Relaxed crystal structures

DyCu2Al (P63/mmc), relaxed in r2SCAN:
{"group": "P6_3/mmc", "cell": {"a": 4.272, "c": 8.639}, "sites": [["Dy", "2c", "1/3", "2/3", 0.25], ["Cu", "4f", "1/3", "2/3", 0.5745], ["Al", "2a", 0, 0, 0]]}

CaPd2Al (P63/mmc), relaxed in r2SCAN:
{"group": "P6_3/mmc", "cell": {"a": 4.32, "c": 9.634}, "sites": [["Ca", "2c", "1/3", "2/3", 0.25], ["Pd", "4f", "1/3", "2/3", 0.5658], ["Al", "2a", 0, 0, 0]]}

YAu2Al (P63/mmc), relaxed in r2SCAN:
{"group": "P6_3/mmc", "cell": {"a": 4.5, "c": 9.151}, "sites": [["Y", "2c", "1/3", "2/3", 0.25], ["Au", "4f", "1/3", "2/3", 0.5834], ["Al", "2a", 0, 0, 0]]}
